Relaxed structures from a DFT study of La on Ag's site at the top of the slip by 1/6[11-2] on (111) in Ag (Fm-3m)

They can include metastable forms and reference structures, such as a clean host or a free molecule. Learned potentials proposed many of the starting structures, and made any amorphous part.

A guest at one site (Ag107La), relaxed in r2SCAN with the slip held:
108
Lattice="8.7081 -5.0276 0 0 10.0552 0 0.7547 0.4357 21.4072" pbc="T T T"
Ag 5.819 -1.681 1.118
Ag 8.71 -1.673 1.127
Ag 1.45 0.837 1.123
Ag 4.355 0.835 1.123
Ag 7.258 0.838 1.129
Ag 5.791 3.344 1.112
Ag 2.9 3.354 1.123
Ag 8.705 3.352 1.127
Ag 1.454 5.88 1.118
Ag 4.354 5.866 1.129
Ag 7.255 5.863 1.127
Ag 2.906 8.379 1.127
Ag 8.704 -3.35 3.472
Ag 4.386 -0.857 3.456
Ag 7.27 -0.843 3.501
Ag 2.902 1.675 3.468
Ag 5.796 1.668 3.491
Ag 8.711 1.685 3.502
Ag 1.451 4.227 3.456
Ag 4.343 4.186 3.491
Ag 7.223 4.17 3.453
Ag 2.905 6.717 3.501
Ag 5.815 6.701 3.502
Ag 1.451 9.213 3.472
Ag 2.957 -0.032 5.778
Ag 5.831 -0.022 5.847
Ag 7.226 2.497 5.845
Ag 1.451 2.577 5.778
Ag 5.776 5.009 5.845
Ag 8.652 4.995 5.77
Ag 2.896 5.061 5.847
Ag 7.294 -2.531 5.897
Ag 8.717 0.024 5.864
Ag 4.323 2.496 5.867
Ag 4.379 7.537 5.864
Ag 1.455 7.582 5.897
Ag 4.484 0.833 8.226
Ag 7.265 0.821 8.247
Ag 5.785 3.34 8.24
Ag 8.611 3.251 8.236
Ag 2.963 3.467 8.226
Ag 7.121 5.831 8.236
Ag 4.344 5.881 8.247
Ag 5.825 -1.683 8.252
Ag 8.682 -1.581 8.293
La 1.449 0.837 8.329
Ag 1.455 5.886 8.252
Ag 2.972 8.309 8.293
Ag 6.58 -2.907 10.704
Ag 5.095 -0.407 10.702
Ag 7.987 -0.365 10.736
Ag 3.634 2.098 10.681
Ag 6.559 2.116 10.691
Ag 2.195 4.616 10.702
Ag 5.112 4.622 10.691
Ag 8.025 4.633 10.697
Ag 3.677 7.1 10.736
Ag 0.772 7.152 10.704
Ag 2.253 -0.484 10.897
Ag 0.708 2.193 10.897
Ag 5.1 -2.068 13.08
Ag 0.742 0.429 13.126
Ag 3.676 0.454 13.124
Ag 6.555 0.452 13.08
Ag 8.015 2.945 13.074
Ag 2.231 2.956 13.124
Ag 5.123 2.958 13.059
Ag 0.758 5.451 13.08
Ag 3.669 5.451 13.08
Ag 6.558 5.469 13.074
Ag 7.963 -2.05 13.156
Ag 2.206 7.921 13.156
Ag 6.564 3.79 15.437
Ag 8.005 -3.755 15.462
Ag 3.653 -1.239 15.462
Ag 6.541 -1.224 15.472
Ag 2.203 1.272 15.463
Ag 5.115 1.288 15.453
Ag 8.018 1.273 15.45
Ag 0.753 3.783 15.462
Ag 3.672 3.786 15.453
Ag 2.211 6.277 15.472
Ag 5.111 6.307 15.45
Ag 0.75 8.81 15.462
Ag 6.559 -2.911 17.818
Ag 2.203 -0.402 17.816
Ag 5.102 -0.397 17.819
Ag 8.011 -0.401 17.819
Ag 0.754 2.109 17.816
Ag 3.656 2.111 17.814
Ag 6.563 2.117 17.809
Ag 2.207 4.617 17.819
Ag 5.114 4.625 17.809
Ag 8.011 4.625 17.813
Ag 0.759 7.135 17.818
Ag 3.658 7.138 17.819
Ag 5.111 -2.075 20.176
Ag 8.015 -2.081 20.173
Ag 0.753 0.435 20.175
Ag 3.654 0.436 20.178
Ag 6.561 0.437 20.17
Ag 2.205 2.947 20.178
Ag 5.106 2.948 20.167
Ag 8.01 2.949 20.172
Ag 0.758 5.464 20.176
Ag 3.658 5.464 20.17
Ag 6.559 5.462 20.172
Ag 2.206 7.982 20.173

A guest at one site (Ag107La), relaxed in r2SCAN with the slip held:
108
Lattice="8.7081 -5.0276 0 0 10.0552 0 0.7547 0.4357 21.4072" pbc="T T T"
Ag 5.808 -1.664 1.129
Ag 8.718 -1.682 1.127
Ag 1.414 0.816 1.081
Ag 4.354 0.835 1.098
Ag 7.294 0.816 1.08
Ag 8.698 3.345 1.127
Ag 2.9 3.354 1.098
Ag 5.806 3.352 1.095
Ag 1.463 5.862 1.129
Ag 4.354 5.908 1.08
Ag 7.246 5.861 1.127
Ag 2.902 8.391 1.127
Ag 2.841 1.64 3.392
Ag 5.869 1.637 3.394
Ag 4.353 4.264 3.394
Ag 8.685 -3.368 3.483
Ag 4.355 -0.805 3.515
Ag 7.283 -0.848 3.487
Ag 8.731 1.659 3.485
Ag 1.48 4.174 3.515
Ag 7.226 4.172 3.511
Ag 2.907 6.732 3.487
Ag 5.802 6.731 3.485
Ag 1.426 9.205 3.483
Ag 7.254 -2.511 5.876
Ag 2.848 -0.097 5.879
Ag 5.858 -0.099 5.89
Ag 8.705 0.003 5.884
Ag 1.34 2.514 5.879
La 4.359 2.517 5.913
Ag 7.371 2.514 5.882
Ag 8.708 5.028 5.874
Ag 2.843 5.123 5.89
Ag 5.863 5.126 5.882
Ag 1.453 7.538 5.876
Ag 4.355 7.538 5.884
Ag 1.479 0.854 8.239
Ag 5.794 -1.702 8.293
Ag 8.673 -1.657 8.267
Ag 7.219 0.861 8.259
Ag 8.752 3.368 8.269
Ag 4.355 5.821 8.259
Ag 1.423 5.869 8.293
Ag 7.293 5.895 8.269
Ag 2.901 8.339 8.267
Ag 4.338 0.752 8.402
Ag 2.82 3.381 8.402
Ag 5.91 3.412 8.397
Ag 6.574 -2.928 10.717
Ag 2.211 -0.398 10.693
Ag 8.019 -0.396 10.703
Ag 0.76 2.114 10.693
Ag 8.001 4.62 10.701
Ag 3.666 7.142 10.703
Ag 0.752 7.157 10.717
Ag 5.131 -0.443 10.782
Ag 3.663 2.115 10.753
Ag 6.557 2.081 10.757
Ag 5.081 4.638 10.757
Ag 2.182 4.665 10.782
Ag 5.114 -2.099 13.1
Ag 8.017 -2.077 13.077
Ag 0.756 0.436 13.061
Ag 3.655 0.432 13.087
Ag 6.563 0.427 13.102
Ag 2.202 2.949 13.087
Ag 5.109 2.95 13.095
Ag 8.012 2.957 13.082
Ag 0.739 5.479 13.1
Ag 3.651 5.47 13.102
Ag 6.567 5.461 13.082
Ag 2.21 7.981 13.077
Ag 8.017 -3.755 15.437
Ag 3.661 -1.243 15.443
Ag 2.204 1.273 15.436
Ag 5.106 1.275 15.445
Ag 0.754 3.792 15.443
Ag 3.657 3.784 15.445
Ag 6.559 3.787 15.443
Ag 0.756 8.821 15.437
Ag 6.562 -1.244 15.452
Ag 8.006 1.279 15.452
Ag 2.203 6.305 15.452
Ag 5.111 6.294 15.452
Ag 6.562 -2.917 17.802
Ag 2.204 -0.402 17.8
Ag 5.108 -0.397 17.801
Ag 8.015 -0.4 17.805
Ag 0.754 2.11 17.8
Ag 3.655 2.11 17.801
Ag 6.557 2.112 17.807
Ag 2.21 4.622 17.801
Ag 5.108 4.623 17.807
Ag 8.008 4.623 17.796
Ag 0.755 7.141 17.802
Ag 3.661 7.141 17.805
Ag 0.739 0.427 20.15
Ag 5.11 -2.061 20.153
Ag 8.012 -2.078 20.166
Ag 3.653 0.437 20.161
Ag 6.563 0.436 20.162
Ag 2.205 2.945 20.161
Ag 5.107 2.949 20.156
Ag 8.013 2.947 20.161
Ag 0.77 5.456 20.153
Ag 3.659 5.466 20.162
Ag 6.559 5.466 20.161
Ag 2.206 7.978 20.166

A guest at one site (Ag107La), relaxed in r2SCAN with the slip held:
108
Lattice="8.7081 -5.0276 0 0 10.0552 0 0.7547 0.4357 21.4072" pbc="T T T"
Ag 1.385 0.8 1.012
Ag 4.422 0.798 1.015
Ag 2.902 3.431 1.015
Ag 5.832 -1.689 1.116
Ag 8.737 -1.693 1.143
Ag 7.28 0.821 1.117
Ag 5.775 3.334 1.142
Ag 8.682 3.34 1.116
Ag 7.234 5.849 1.116
Ag 1.454 5.895 1.116
Ag 4.351 5.894 1.117
Ag 2.903 8.413 1.143
Ag 8.595 -3.351 3.514
Ag 4.411 -0.937 3.514
Ag 7.257 -0.837 3.514
La 2.903 1.676 3.516
Ag 5.918 1.676 3.514
Ag 8.708 1.675 3.514
Ag 7.257 4.19 3.514
Ag 1.394 4.288 3.514
Ag 4.411 4.287 3.514
Ag 2.903 6.703 3.514
Ag 5.805 6.704 3.514
Ag 1.395 9.119 3.514
Ag 7.233 -2.496 5.91
Ag 5.776 0.017 5.885
Ag 8.68 0.012 5.913
Ag 7.28 2.53 5.91
Ag 2.903 4.993 5.885
Ag 5.831 5.04 5.91
Ag 8.739 5.046 5.883
Ag 1.455 7.512 5.91
Ag 4.351 7.511 5.913
Ag 2.904 -0.081 6.014
Ag 1.382 2.555 6.014
Ag 4.423 2.553 6.017
Ag 5.791 -1.673 8.269
Ag 8.666 -1.657 8.326
Ag 1.451 0.838 8.307
Ag 4.358 0.837 8.304
Ag 7.247 0.844 8.275
Ag 2.904 3.355 8.304
Ag 5.853 3.379 8.322
Ag 8.722 3.355 8.264
Ag 1.446 5.852 8.269
Ag 4.354 5.854 8.275
Ag 7.267 5.876 8.264
Ag 2.898 8.334 8.326
Ag 6.568 -2.914 10.708
Ag 2.209 -0.402 10.72
Ag 5.105 -0.413 10.713
Ag 8.004 -0.386 10.731
Ag 0.757 2.114 10.72
Ag 3.66 2.113 10.717
Ag 6.56 2.105 10.721
Ag 2.195 4.628 10.713
Ag 5.103 4.629 10.721
Ag 8.009 4.624 10.698
Ag 0.76 7.145 10.708
Ag 3.668 7.124 10.731
Ag 5.11 -2.08 13.079
Ag 8.012 -2.076 13.075
Ag 0.754 0.435 13.068
Ag 3.658 0.438 13.071
Ag 6.554 0.436 13.079
Ag 2.209 2.949 13.071
Ag 5.108 2.949 13.074
Ag 8.012 2.953 13.07
Ag 0.753 5.466 13.079
Ag 3.655 5.458 13.079
Ag 6.564 5.462 13.07
Ag 2.209 7.976 13.075
Ag 8.011 -3.756 15.43
Ag 3.657 -1.234 15.429
Ag 6.563 -1.239 15.433
Ag 2.205 1.273 15.428
Ag 5.107 1.274 15.436
Ag 8.011 1.274 15.43
Ag 0.759 3.784 15.429
Ag 3.657 3.785 15.436
Ag 6.556 3.785 15.427
Ag 2.208 6.303 15.433
Ag 5.109 6.301 15.43
Ag 0.753 8.816 15.43
Ag 6.56 -2.917 17.793
Ag 2.202 -0.401 17.79
Ag 5.112 -0.402 17.79
Ag 8.027 -0.41 17.781
Ag 0.754 2.107 17.79
Ag 3.656 2.111 17.784
Ag 6.562 2.109 17.79
Ag 2.208 4.629 17.79
Ag 5.107 4.629 17.79
Ag 7.996 4.616 17.78
Ag 0.754 7.139 17.793
Ag 3.658 7.156 17.781
Ag 0.716 0.413 20.115
Ag 3.658 0.432 20.132
Ag 6.599 0.413 20.115
Ag 2.203 2.952 20.132
Ag 5.111 2.951 20.131
Ag 3.657 5.508 20.115
Ag 5.111 -2.067 20.165
Ag 8.021 -2.086 20.163
Ag 8.002 2.942 20.165
Ag 0.766 5.46 20.165
Ag 6.549 5.459 20.165
Ag 2.204 7.989 20.163

A guest at one site (Ag107La), relaxed in r2SCAN with the slip held:
108
Lattice="8.7081 -5.0276 0 0 10.0552 0 0.7547 0.4357 21.4072" pbc="T T T"
Ag 5.805 -1.676 1.143
Ag 8.651 -1.576 1.143
La 1.451 0.838 1.143
Ag 4.468 0.838 1.143
Ag 7.257 0.838 1.143
Ag 8.652 3.253 1.143
Ag 5.806 3.352 1.143
Ag 2.959 3.45 1.143
Ag 1.451 5.866 1.143
Ag 4.354 5.866 1.143
Ag 7.143 5.866 1.143
Ag 2.96 8.28 1.143
Ag 4.327 -0.822 3.516
Ag 7.231 -0.825 3.542
Ag 8.71 1.649 3.541
Ag 5.828 1.691 3.541
Ag 1.452 4.159 3.516
Ag 4.378 4.202 3.541
Ag 7.285 4.206 3.516
Ag 2.901 6.675 3.542
Ag 5.783 6.719 3.541
Ag 8.64 -3.312 3.641
Ag 2.969 1.714 3.643
Ag 1.452 9.139 3.641
Ag 7.219 -2.491 5.948
Ag 2.906 -0.003 5.931
Ag 5.797 0.006 5.903
Ag 8.706 -0.01 5.901
Ag 1.45 2.518 5.931
Ag 4.392 2.536 5.948
Ag 7.266 2.517 5.901
Ag 2.904 5.017 5.903
Ag 5.813 5.034 5.901
Ag 8.706 5.026 5.933
Ag 1.452 7.498 5.948
Ag 4.344 7.544 5.901
Ag 5.791 -1.67 8.284
Ag 8.705 -1.676 8.275
Ag 1.451 0.838 8.279
Ag 4.355 0.842 8.273
Ag 7.256 0.838 8.274
Ag 8.711 3.348 8.274
Ag 2.906 3.35 8.273
Ag 5.822 3.361 8.285
Ag 1.449 5.85 8.284
Ag 4.354 5.865 8.274
Ag 7.255 5.87 8.274
Ag 2.901 8.377 8.275
Ag 6.56 -2.914 10.702
Ag 2.206 -0.4 10.699
Ag 5.105 -0.399 10.705
Ag 8.009 -0.404 10.704
Ag 0.757 2.111 10.699
Ag 3.657 2.111 10.7
Ag 6.562 2.113 10.705
Ag 2.207 4.62 10.705
Ag 5.111 4.626 10.705
Ag 8.012 4.626 10.697
Ag 0.757 7.138 10.702
Ag 3.655 7.138 10.704
Ag 5.111 -2.077 13.06
Ag 8.016 -2.082 13.059
Ag 0.755 0.436 13.058
Ag 3.656 0.436 13.064
Ag 6.56 0.434 13.059
Ag 2.206 2.948 13.064
Ag 5.105 2.947 13.059
Ag 8.01 2.951 13.06
Ag 0.757 5.465 13.06
Ag 3.656 5.464 13.059
Ag 6.561 5.462 13.06
Ag 2.205 7.983 13.059
Ag 8.011 -3.758 15.419
Ag 3.66 -1.24 15.419
Ag 6.574 -1.248 15.41
Ag 2.205 1.273 15.414
Ag 5.111 1.271 15.42
Ag 8.011 1.273 15.42
Ag 0.756 3.79 15.419
Ag 3.656 3.791 15.42
Ag 6.546 3.779 15.409
Ag 2.207 6.317 15.41
Ag 5.108 6.301 15.42
Ag 0.751 8.817 15.419
Ag 5.146 -0.424 17.745
Ag 7.974 4.604 17.746
Ag 2.205 4.669 17.745
Ag 6.568 -2.923 17.791
Ag 2.207 -0.406 17.762
Ag 8.021 -0.405 17.793
Ag 0.752 2.114 17.762
Ag 3.66 2.113 17.761
Ag 6.552 2.105 17.793
Ag 5.099 4.622 17.793
Ag 0.753 7.149 17.791
Ag 3.659 7.149 17.793
Ag 3.725 0.396 20.053
Ag 2.205 3.028 20.053
Ag 9.397 5.425 20.05
Ag 5.134 -2.091 20.152
Ag 8.038 -2.094 20.177
Ag 6.582 0.42 20.153
Ag 5.081 2.933 20.177
Ag 7.987 2.938 20.153
Ag 6.538 5.448 20.153
Ag 0.756 5.492 20.152
Ag 3.655 5.49 20.153
Ag 2.206 8.008 20.177

A guest at one site (Ag107La), relaxed in r2SCAN with the slip held:
108
Lattice="8.7081 -5.0276 0 0 10.0552 0 0.7547 0.4357 21.4072" pbc="T T T"
Ag 8.708 -1.707 1.145
Ag 5.833 3.368 1.145
Ag 2.876 8.395 1.145
Ag 5.78 -1.663 1.171
Ag 7.259 0.811 1.17
Ag 4.376 0.853 1.17
Ag 2.927 3.364 1.17
Ag 1.45 5.837 1.171
Ag 4.332 5.881 1.17
Ag 1.518 0.876 1.272
Ag 8.709 3.273 1.27
Ag 7.189 5.905 1.27
Ag 4.346 -0.831 3.532
Ag 7.255 -0.848 3.53
Ag 5.815 1.679 3.53
Ag 1.453 4.18 3.532
Ag 4.362 4.196 3.53
Ag 2.893 6.707 3.53
Ag 8.707 -3.348 3.561
Ag 8.709 1.632 3.578
Ag 2.94 1.698 3.577
Ag 7.254 4.188 3.562
Ag 5.768 6.726 3.578
Ag 1.454 9.215 3.561
Ag 7.254 -2.514 5.904
Ag 2.903 0.004 5.903
Ag 5.806 0 5.902
Ag 8.708 -0.016 5.913
Ag 1.455 2.512 5.903
Ag 4.368 2.522 5.912
Ag 7.257 2.51 5.903
Ag 2.903 5.028 5.902
Ag 5.803 5.03 5.903
Ag 8.709 5.028 5.908
Ag 1.45 7.539 5.904
Ag 4.34 7.549 5.913
Ag 5.804 -1.678 8.263
Ag 8.709 -1.681 8.266
Ag 1.451 0.838 8.264
Ag 4.354 0.839 8.262
Ag 7.258 0.837 8.266
Ag 2.904 3.351 8.262
Ag 5.808 3.354 8.264
Ag 8.707 3.353 8.258
Ag 1.449 5.865 8.263
Ag 4.354 5.867 8.266
Ag 7.258 5.864 8.258
Ag 2.898 8.383 8.266
Ag 6.564 -2.92 10.686
Ag 2.205 -0.401 10.694
Ag 5.109 -0.404 10.686
Ag 8.014 -0.402 10.689
Ag 0.755 2.11 10.694
Ag 3.654 2.11 10.688
Ag 6.559 2.112 10.69
Ag 2.204 4.626 10.686
Ag 5.109 4.624 10.69
Ag 8.011 4.625 10.688
Ag 0.753 7.145 10.686
Ag 3.659 7.141 10.689
Ag 5.122 -2.085 13.038
Ag 8.013 -2.076 13.048
Ag 0.754 0.435 13.044
Ag 3.66 0.433 13.049
Ag 6.56 0.435 13.049
Ag 5.095 2.941 13.039
Ag 2.205 2.953 13.049
Ag 8.008 2.951 13.049
Ag 0.755 5.479 13.038
Ag 3.657 5.463 13.049
Ag 6.56 5.459 13.049
Ag 2.209 7.977 13.048
Ag 8.009 -3.751 15.391
Ag 3.695 -1.262 15.374
Ag 6.569 -1.244 15.421
Ag 2.209 1.275 15.39
Ag 5.101 1.267 15.422
Ag 8.01 1.284 15.419
Ag 0.754 3.831 15.374
Ag 3.648 3.784 15.422
Ag 6.522 3.766 15.375
Ag 2.208 6.311 15.421
Ag 5.117 6.295 15.419
Ag 0.756 8.811 15.391
Ag 2.274 -0.442 17.682
Ag 0.754 2.19 17.682
Ag 7.945 4.587 17.68
Ag 6.587 -2.932 17.807
Ag 5.131 -0.417 17.782
Ag 8.013 -0.374 17.781
Ag 3.629 2.095 17.806
Ag 6.536 2.1 17.782
Ag 5.086 4.61 17.782
Ag 2.204 4.652 17.782
Ag 3.683 7.127 17.781
Ag 0.754 7.17 17.807
Ag 5.109 -2.078 20.18
Ag 7.954 -1.979 20.18
La 0.755 0.436 20.18
Ag 3.771 0.436 20.18
Ag 6.56 0.436 20.18
Ag 5.109 2.95 20.18
Ag 7.955 2.851 20.179
Ag 2.263 3.048 20.18
Ag 0.755 5.463 20.18
Ag 3.657 5.463 20.18
Ag 6.447 5.464 20.179
Ag 2.264 7.878 20.18
